Relaxed structures from a DFT study of Sn on Ge's site at the perfect screw dislocation in Ge (Fd-3m)

They can include metastable forms and reference structures, such as a clean host or a free molecule. Learned potentials proposed many of the starting structures, and made any amorphous part.

The defect in the dipole's cell (Ge575Sn), relaxed in r2SCAN:
576
Lattice="21.2816 -19.7002 2.0054 20.7081 19.7002 -2.014 0 0 16.0607" pbc="T T T"
Ge 30.162 10.251 -1.004
Ge 27.831 9.477 -0.774
Ge 13.869 6.905 -0.659
Ge 13.879 9.363 -0.724
Ge 25.521 6.193 -0.561
Ge 16.194 10.207 -0.583
Ge 23.175 10.285 -0.567
Ge 25.487 13.588 -0.606
Ge 18.555 6.14 -0.488
Ge 20.869 6.984 -0.478
Ge 20.858 9.443 -0.522
Ge 16.19 12.667 -0.549
Ge 23.167 12.746 -0.514
Ge 18.504 13.507 -0.472
Ge 18.587 3.683 -0.342
Ge 18.478 15.965 -0.336
Ge 20.784 16.819 -0.313
Ge 20.719 19.274 -0.057
Ge 14.188 -0.47 0.05
Ge 16.444 0.391 -0.031
Ge 40.814 0.403 0.003
Ge 5.84 0.47 0.084
Ge 30.068 0.549 0.288
Ge 25.751 -3.664 0.411
Ge 14.111 -2.934 0.374
Ge 5.717 2.92 0.373
Ge 36.074 3.624 0.399
Ge 33.759 2.757 0.522
Ge 28.069 -2.817 0.557
Ge 8.05 3.67 0.629
Ge 11.821 -6.294 0.747
Ge 11.833 -3.874 0.669
Ge 8.049 6.15 0.732
Ge 30.464 -6.97 0.871
Ge 31.348 6.969 0.878
Ge 31.348 9.431 0.948
Ge 10.37 9.421 1.007
Ge 9.469 -6.988 1.084
Ge 10.363 6.954 1.091
Ge 32.779 -6.167 1.23
Ge 28.995 6.276 1.215
Ge 12.704 10.194 1.235
Ge 32.776 -3.688 1.333
Ge 28.986 3.857 1.294
Ge 26.674 10.288 1.286
Ge 26.674 12.756 1.348
Ge 7.064 -2.776 1.439
Ge 12.753 2.801 1.406
Ge 15.052 6.111 1.4
Ge 17.365 9.403 1.442
Ge 24.348 9.471 1.423
Ge 15.015 13.483 1.446
Ge 22.042 6.168 1.538
Ge 17.372 6.944 1.493
Ge 24.357 7.011 1.457
Ge 19.681 10.244 1.485
Ge 19.67 12.702 1.53
Ge 21.983 13.545 1.519
Ge 4.75 -3.644 1.563
Ge 35.109 -2.938 1.588
Ge 26.707 2.919 1.588
Ge 15.071 3.65 1.552
Ge 10.754 -0.566 1.674
Ge 19.76 2.859 1.702
Ge 22.067 3.709 1.677
Ge 21.951 16.002 1.664
Ge 34.985 -0.49 1.877
Ge 26.632 0.455 1.912
Ge 17.537 -0.443 2.034
Ge 24.374 -0.398 1.994
Ge 2.296 0.426 1.983
Ge 12.97 0.373 1.965
Ge 19.841 0.406 1.982
Ge 37.303 0.373 1.984
Ge 6.974 -0.341 2.115
Ge 20.041 -16.842 2.273
Ge 22.347 -15.987 2.297
Ge 22.234 -3.698 2.303
Ge 17.588 -2.898 2.273
Ge 24.54 -2.844 2.348
Ge 22.321 -13.527 2.434
Ge 19.951 -6.997 2.438
Ge 22.267 -6.155 2.449
Ge 15.284 -3.752 2.382
Ge 37.256 2.822 2.355
Ge 4.546 3.739 2.386
Ge 17.655 -12.765 2.475
Ge 24.636 -12.685 2.511
Ge 17.643 -10.303 2.527
Ge 24.636 -10.224 2.547
Ge 19.962 -9.459 2.468
Ge 15.295 -6.209 2.522
Ge 15.334 -13.608 2.568
Ge 26.957 -6.922 2.621
Ge 10.623 -2.892 2.615
Ge 12.97 -9.497 2.73
Ge 26.954 -9.38 2.686
Ge 12.983 -7.046 2.74
Ge 29.311 -3.653 2.694
Ge 32.545 3.638 2.66
Ge 29.296 -6.126 2.815
Ge 9.201 3.008 2.764
Ge 32.543 6.107 2.803
Ge 30.097 0.594 2.929
Ge 9.103 0.598 3.048
Ge 30.172 10.265 3.017
Ge 33.984 -7.053 3.235
Ge 8.297 -6.131 3.163
Ge 30.195 3.002 3.214
Ge 11.551 6.116 3.171
Ge 8.314 -3.656 3.283
Ge 11.553 3.645 3.316
Ge 27.844 7.018 3.287
Ge 13.867 9.401 3.299
Ge 27.842 9.478 3.273
Ge 31.621 -2.892 3.362
Ge 13.874 6.936 3.365
Ge 16.193 10.215 3.433
Ge 23.172 10.276 3.447
Ge 25.484 13.575 3.396
Ge 18.547 6.131 3.525
Ge 25.522 6.2 3.462
Ge 20.863 6.976 3.534
Ge 20.855 9.435 3.49
Ge 16.183 12.673 3.467
Ge 23.165 12.736 3.497
Ge 18.497 13.515 3.546
Ge 36.283 -3.76 3.591
Ge 3.546 -2.841 3.632
Ge 16.262 2.821 3.619
Ge 25.54 3.743 3.59
Ge 38.59 -2.915 3.694
Ge 23.236 2.894 3.708
Ge 18.575 3.672 3.67
Ge 18.471 15.975 3.685
Ge 20.777 16.824 3.708
Ge 38.535 -0.458 3.934
Ge 27.969 -0.343 3.864
Ge 3.381 -0.398 3.985
Ge 21.004 -0.419 4.022
Ge 16.308 0.375 3.99
Ge 23.287 0.44 3.99
Ge 33.966 0.369 4.013
Ge 40.837 0.396 3.988
Ge 20.695 19.277 3.988
Ge 13.989 -0.487 4.099
Ge 5.638 0.457 4.067
Ge 23.529 -16.825 4.267
Ge 18.863 -16.031 4.317
Ge 18.756 -3.713 4.294
Ge 21.068 -2.874 4.279
Ge 31.751 -0.568 4.303
Ge 18.778 -6.164 4.426
Ge 25.743 -3.64 4.423
Ge 14.11 -2.936 4.388
Ge 5.713 2.921 4.39
Ge 36.067 3.642 4.428
Ge 18.832 -13.57 4.459
Ge 25.809 -13.503 4.521
Ge 21.147 -12.723 4.452
Ge 21.138 -10.258 4.464
Ge 16.452 -9.489 4.539
Ge 23.46 -9.414 4.538
Ge 16.47 -7.027 4.515
Ge 23.454 -6.952 4.482
Ge 28.06 -2.777 4.541
Ge 14.163 -12.789 4.624
Ge 25.775 -6.108 4.581
Ge 11.778 -3.687 4.644
Ge 33.748 2.799 4.571
Ge 28.132 -12.687 4.695
Ge 14.144 -10.333 4.684
Ge 28.15 -10.229 4.7
Ge 11.779 -6.167 4.748
Ge 7.992 3.86 4.686
Ge 8.003 6.28 4.764
Ge 30.47 -6.985 4.892
Ge 31.356 6.95 4.881
Ge 30.473 -9.445 4.961
Ge 10.37 9.43 5.027
Ge 31.353 9.417 4.96
Ge 9.464 -6.968 5.11
Ge 10.358 6.969 5.1
Ge 32.824 -6.298 5.228
Ge 29.041 6.149 5.243
Ge 32.831 -3.879 5.306
Ge 29.044 3.67 5.348
Ge 12.697 10.213 5.283
Ge 26.658 10.313 5.299
Ge 7.075 -2.818 5.42
Ge 15.05 6.093 5.412
Ge 24.343 9.47 5.44
Ge 26.657 12.768 5.367
Ge 12.764 2.762 5.452
Ge 17.371 6.937 5.509
Ge 24.348 7.011 5.474
Ge 17.364 9.399 5.456
Ge 19.683 10.241 5.498
Ge 19.674 12.702 5.541
Ge 15.017 13.484 5.472
Ge 21.991 13.548 5.531
Ge 4.757 -3.665 5.564
Ge 35.109 -2.945 5.6
Ge 26.71 2.921 5.604
Ge 15.08 3.626 5.571
Ge 22.033 6.171 5.552
Ge 9.072 0.551 5.689
Ge 19.753 2.859 5.713
Ge 22.059 3.713 5.689
Ge 21.962 16.008 5.674
Ge 35.182 -0.484 5.925
Ge 26.833 0.474 5.892
Ge 17.534 -0.453 6.003
Ge 6.857 -0.389 5.98
Ge 24.514 -0.388 6.003
Ge 19.817 0.404 5.97
Ge 37.439 0.363 6.006
Ge 12.853 0.327 6.129
Ge 2.29 0.43 6.057
Ge 20.046 -16.851 6.282
Ge 22.362 -16.022 6.294
Ge 22.247 -3.687 6.323
Ge 17.585 -2.907 6.284
Ge 22.339 -13.57 6.428
Ge 19.905 -9.406 6.397
Ge 19.946 -6.961 6.438
Ge 15.281 -3.758 6.401
Ge 24.561 -2.833 6.374
Ge 37.266 2.802 6.361
Ge 4.542 3.737 6.401
Ge 17.659 -12.756 6.493
Ge 24.645 -12.692 6.528
Ge 17.62 -10.293 6.525
Ge 24.669 -10.229 6.545
Ge 15.297 -6.217 6.529
Ge 22.278 -6.148 6.466
Ge 15.339 -13.595 6.596
Ge 26.955 -6.948 6.628
Ge 9.202 2.874 6.631
Ge 12.974 -9.497 6.718
Ge 26.986 -9.416 6.68
Ge 12.976 -7.036 6.705
Ge 29.272 -3.659 6.678
Ge 32.509 3.639 6.709
Ge 29.278 -6.13 6.822
Ge 10.626 -3.021 6.778
Ge 32.524 6.113 6.829
Ge 31.72 -0.614 6.944
Ge 30.17 10.25 7.026
Ge 10.725 -0.612 7.063
Ge 8.277 -6.127 7.189
Ge 31.624 -3.024 7.229
Ge 11.53 6.11 7.178
Ge 33.978 -7.03 7.303
Ge 8.276 -3.658 7.332
Ge 11.512 3.637 7.299
Ge 27.834 7.028 7.25
Ge 13.875 9.363 7.307
Ge 27.836 9.478 7.256
Ge 30.2 2.878 7.378
Ge 13.868 6.905 7.372
Ge 16.191 10.206 7.448
Ge 25.488 13.587 7.424
Ge 18.554 6.139 7.543
Ge 25.522 6.194 7.469
Ge 20.858 9.442 7.508
Ge 23.175 10.285 7.464
Ge 16.189 12.667 7.482
Ge 23.167 12.746 7.516
Ge 36.279 -3.76 7.605
Ge 3.568 -2.846 7.638
Ge 16.281 2.829 7.645
Ge 25.535 3.737 7.609
Ge 20.869 6.983 7.553
Ge 18.503 13.506 7.559
Ge 38.584 -2.913 7.722
Ge 23.228 2.892 7.714
Ge 18.587 3.682 7.689
Ge 18.478 15.964 7.696
Ge 20.784 16.818 7.718
Ge 33.849 0.322 7.876
Ge 38.531 -0.461 8.004
Ge 3.522 -0.398 8.008
Ge 20.98 -0.421 8.01
Ge 27.856 -0.38 8.027
Ge 16.446 0.383 7.999
Ge 23.281 0.436 7.956
Ge 40.814 0.399 8.034
Ge 20.719 19.273 7.976
Ge 14.189 -0.473 8.08
Ge 5.839 0.47 8.116
Ge 23.517 -16.813 8.303
Ge 18.858 -16.047 8.328
Ge 18.754 -3.724 8.316
Ge 21.061 -2.875 8.291
Ge 30.072 0.555 8.319
Ge 25.764 -3.646 8.442
Ge 14.114 -2.937 8.404
Ge 5.716 2.919 8.405
Ge 36.071 3.621 8.43
Ge 18.822 -13.598 8.472
Ge 25.814 -13.504 8.546
Ge 21.156 -12.855 8.456
Sn 21.147 -10.261 8.508
Ge 16.461 -7.027 8.535
Ge 23.478 -6.93 8.501
Ge 18.777 -6.185 8.456
Ge 14.148 -12.775 8.644
Ge 16.47 -9.486 8.568
Ge 23.59 -9.373 8.557
Ge 25.791 -6.101 8.595
Ge 28.079 -2.804 8.588
Ge 33.757 2.756 8.554
Ge 14.144 -10.306 8.705
Ge 11.835 -3.876 8.698
Ge 8.048 3.671 8.66
Ge 28.127 -12.664 8.763
Ge 28.134 -10.21 8.756
Ge 11.825 -6.296 8.777
Ge 8.048 6.15 8.764
Ge 30.465 -6.969 8.902
Ge 31.35 6.97 8.908
Ge 30.469 -9.437 8.982
Ge 10.365 9.421 9.042
Ge 31.355 9.431 8.981
Ge 9.472 -6.989 9.114
Ge 10.362 6.954 9.122
Ge 28.996 6.278 9.245
Ge 32.779 -6.166 9.26
Ge 28.986 3.859 9.324
Ge 12.7 10.195 9.267
Ge 26.676 10.287 9.315
Ge 32.777 -3.687 9.363
Ge 12.753 2.8 9.435
Ge 15.051 6.109 9.429
Ge 26.675 12.755 9.377
Ge 7.064 -2.776 9.47
Ge 17.372 6.943 9.523
Ge 24.357 7.011 9.487
Ge 17.363 9.402 9.472
Ge 24.349 9.47 9.453
Ge 19.68 10.243 9.515
Ge 15.015 13.484 9.477
Ge 21.983 13.543 9.549
Ge 4.751 -3.645 9.594
Ge 35.11 -2.938 9.619
Ge 26.707 2.921 9.619
Ge 15.071 3.648 9.581
Ge 22.042 6.167 9.568
Ge 19.669 12.701 9.56
Ge 10.754 -0.567 9.704
Ge 19.761 2.858 9.732
Ge 22.067 3.708 9.708
Ge 21.951 16 9.695
Ge 34.985 -0.489 9.907
Ge 26.633 0.457 9.942
Ge 24.375 -0.396 10.025
Ge 2.296 0.424 10.024
Ge 12.97 0.371 9.994
Ge 19.841 0.404 10.013
Ge 37.304 0.373 10.015
Ge 17.539 -0.45 10.067
Ge 6.974 -0.342 10.146
Ge 20.04 -16.846 10.305
Ge 22.355 -16.011 10.341
Ge 22.235 -3.699 10.335
Ge 17.592 -2.906 10.309
Ge 15.285 -3.753 10.414
Ge 24.542 -2.843 10.378
Ge 37.256 2.822 10.386
Ge 4.546 3.737 10.419
Ge 22.331 -13.56 10.478
Ge 17.655 -12.768 10.509
Ge 24.638 -12.687 10.539
Ge 19.94 -6.974 10.492
Ge 22.269 -6.158 10.483
Ge 15.334 -13.609 10.599
Ge 17.611 -10.303 10.58
Ge 24.673 -10.222 10.595
Ge 19.898 -9.419 10.62
Ge 15.298 -6.21 10.555
Ge 10.625 -2.893 10.644
Ge 26.98 -9.378 10.731
Ge 26.963 -6.918 10.654
Ge 29.315 -3.649 10.725
Ge 32.545 3.639 10.691
Ge 12.981 -9.497 10.766
Ge 12.986 -7.046 10.772
Ge 29.3 -6.123 10.847
Ge 9.201 3.007 10.794
Ge 32.543 6.108 10.834
Ge 30.098 0.595 10.961
Ge 30.172 10.265 11.047
Ge 9.104 0.597 11.078
Ge 8.298 -6.132 11.193
Ge 30.195 3.004 11.245
Ge 11.551 6.115 11.201
Ge 33.983 -7.051 11.266
Ge 8.315 -3.657 11.313
Ge 11.553 3.644 11.346
Ge 27.844 7.018 11.317
Ge 13.867 9.401 11.329
Ge 27.842 9.478 11.303
Ge 31.624 -2.889 11.393
Ge 13.874 6.935 11.394
Ge 25.484 13.572 11.426
Ge 25.522 6.2 11.493
Ge 20.854 9.434 11.519
Ge 16.192 10.215 11.464
Ge 23.172 10.275 11.476
Ge 16.183 12.674 11.497
Ge 23.165 12.735 11.527
Ge 36.283 -3.758 11.622
Ge 16.263 2.821 11.648
Ge 25.54 3.743 11.621
Ge 18.547 6.131 11.555
Ge 20.863 6.975 11.563
Ge 18.497 13.516 11.576
Ge 38.591 -2.913 11.725
Ge 3.547 -2.845 11.664
Ge 23.236 2.894 11.739
Ge 18.575 3.671 11.699
Ge 18.472 15.976 11.715
Ge 20.778 16.825 11.738
Ge 27.969 -0.342 11.894
Ge 38.537 -0.455 11.966
Ge 3.383 -0.403 12.02
Ge 16.308 0.375 12.02
Ge 23.287 0.44 12.021
Ge 33.968 0.372 12.043
Ge 40.838 0.4 12.02
Ge 20.696 19.278 12.018
Ge 13.989 -0.488 12.13
Ge 21.004 -0.419 12.053
Ge 5.638 0.456 12.098
Ge 23.529 -16.827 12.317
Ge 18.863 -16.031 12.348
Ge 18.757 -3.712 12.343
Ge 21.069 -2.873 12.31
Ge 31.752 -0.566 12.334
Ge 14.11 -2.936 12.419
Ge 5.715 2.92 12.422
Ge 18.832 -13.57 12.494
Ge 21.148 -12.722 12.481
Ge 23.455 -6.952 12.517
Ge 18.778 -6.163 12.485
Ge 25.743 -3.64 12.453
Ge 36.067 3.645 12.459
Ge 25.809 -13.504 12.551
Ge 21.138 -10.258 12.556
Ge 16.452 -9.487 12.597
Ge 23.461 -9.414 12.567
Ge 16.47 -7.026 12.552
Ge 25.775 -6.107 12.613
Ge 28.06 -2.777 12.571
Ge 33.749 2.8 12.602
Ge 14.162 -12.788 12.657
Ge 28.131 -12.688 12.727
Ge 14.144 -10.332 12.732
Ge 28.148 -10.23 12.75
Ge 11.778 -3.688 12.675
Ge 7.993 3.859 12.717
Ge 11.778 -6.167 12.779
Ge 8.003 6.278 12.795
Ge 30.471 -6.984 12.925
Ge 31.354 6.95 12.913
Ge 30.472 -9.446 13.002
Ge 31.346 9.417 12.994
Ge 9.464 -6.969 13.141
Ge 10.358 6.968 13.131
Ge 10.373 9.429 13.061
Ge 32.825 -6.295 13.26
Ge 32.833 -3.876 13.338
Ge 29.04 6.148 13.274
Ge 12.699 10.213 13.315
Ge 26.656 10.312 13.329
Ge 29.042 3.669 13.379
Ge 15.051 6.093 13.441
Ge 26.657 12.767 13.398
Ge 7.075 -2.819 13.45
Ge 12.764 2.762 13.482
Ge 17.371 6.937 13.539
Ge 24.347 7.011 13.504
Ge 17.366 9.399 13.485
Ge 24.342 9.47 13.47
Ge 19.684 10.241 13.527
Ge 15.018 13.485 13.502
Ge 4.758 -3.669 13.595
Ge 35.112 -2.939 13.632
Ge 26.709 2.92 13.635
Ge 15.08 3.627 13.6
Ge 22.033 6.172 13.582
Ge 19.675 12.702 13.57
Ge 21.991 13.548 13.56
Ge 9.073 0.55 13.719
Ge 19.752 2.861 13.743
Ge 22.058 3.714 13.719
Ge 21.962 16.008 13.704
Ge 26.832 0.472 13.923
Ge 35.187 -0.476 13.956
Ge 6.858 -0.39 14.01
Ge 17.531 -0.446 14.035
Ge 24.513 -0.389 14.034
Ge 19.817 0.406 14.001
Ge 37.445 0.376 14.037
Ge 2.289 0.433 14.087
Ge 12.853 0.327 14.159
Ge 20.048 -16.846 14.314
Ge 22.355 -15.998 14.338
Ge 17.58 -2.897 14.321
Ge 15.278 -3.756 14.434
Ge 22.246 -3.687 14.354
Ge 24.559 -2.836 14.405
Ge 37.279 2.82 14.39
Ge 4.542 3.739 14.431
Ge 22.328 -13.536 14.475
Ge 17.656 -12.755 14.526
Ge 19.966 -9.451 14.55
Ge 19.957 -6.99 14.491
Ge 22.275 -6.147 14.499
Ge 15.338 -13.594 14.627
Ge 24.642 -12.692 14.556
Ge 17.646 -10.294 14.578
Ge 24.634 -10.232 14.589
Ge 15.295 -6.215 14.562
Ge 26.962 -9.417 14.724
Ge 12.974 -7.035 14.737
Ge 26.952 -6.951 14.66
Ge 29.271 -3.661 14.708
Ge 9.204 2.873 14.661
Ge 32.507 3.637 14.739
Ge 12.965 -9.496 14.755
Ge 10.625 -3.021 14.808
Ge 29.275 -6.132 14.853
Ge 32.522 6.112 14.859
Ge 31.72 -0.614 14.975
Ge 10.725 -0.612 15.093
Ge 8.276 -6.127 15.219
Ge 11.531 6.109 15.209
Ge 33.979 -7.03 15.333
Ge 31.623 -3.024 15.26
Ge 11.513 3.636 15.329
Ge 27.833 7.027 15.281
Ge 8.275 -3.658 15.362
Ge 30.197 2.874 15.408
Ge 36.28 -3.758 15.635
Ge 25.534 3.736 15.639
Ge 3.569 -2.847 15.666
Ge 16.279 2.834 15.675
Ge 23.227 2.892 15.744
Ge 38.584 -2.91 15.751
Ge 33.85 0.322 15.907
Ge 38.532 -0.457 16.034
Ge 3.524 -0.4 16.034
Ge 20.979 -0.42 16.04
Ge 23.281 0.435 15.986
Ge 27.851 -0.388 16.058
Ge 23.516 -16.808 16.333
Ge 18.752 -3.72 16.345
Ge 21.06 -2.873 16.321
Ge 18.874 -16.022 16.358
Ge 18.84 -13.564 16.503
Ge 21.155 -12.721 16.492
Ge 21.144 -10.262 16.538
Ge 23.451 -6.96 16.53
Ge 18.778 -6.181 16.485
Ge 25.811 -13.502 16.576
Ge 16.467 -9.489 16.599
Ge 23.462 -9.42 16.582
Ge 16.462 -7.028 16.566
Ge 25.772 -6.126 16.625
Ge 14.146 -12.775 16.675
Ge 14.14 -10.306 16.737
Ge 28.124 -12.665 16.793
Ge 28.128 -10.211 16.786
Ge 30.466 -9.438 17.013
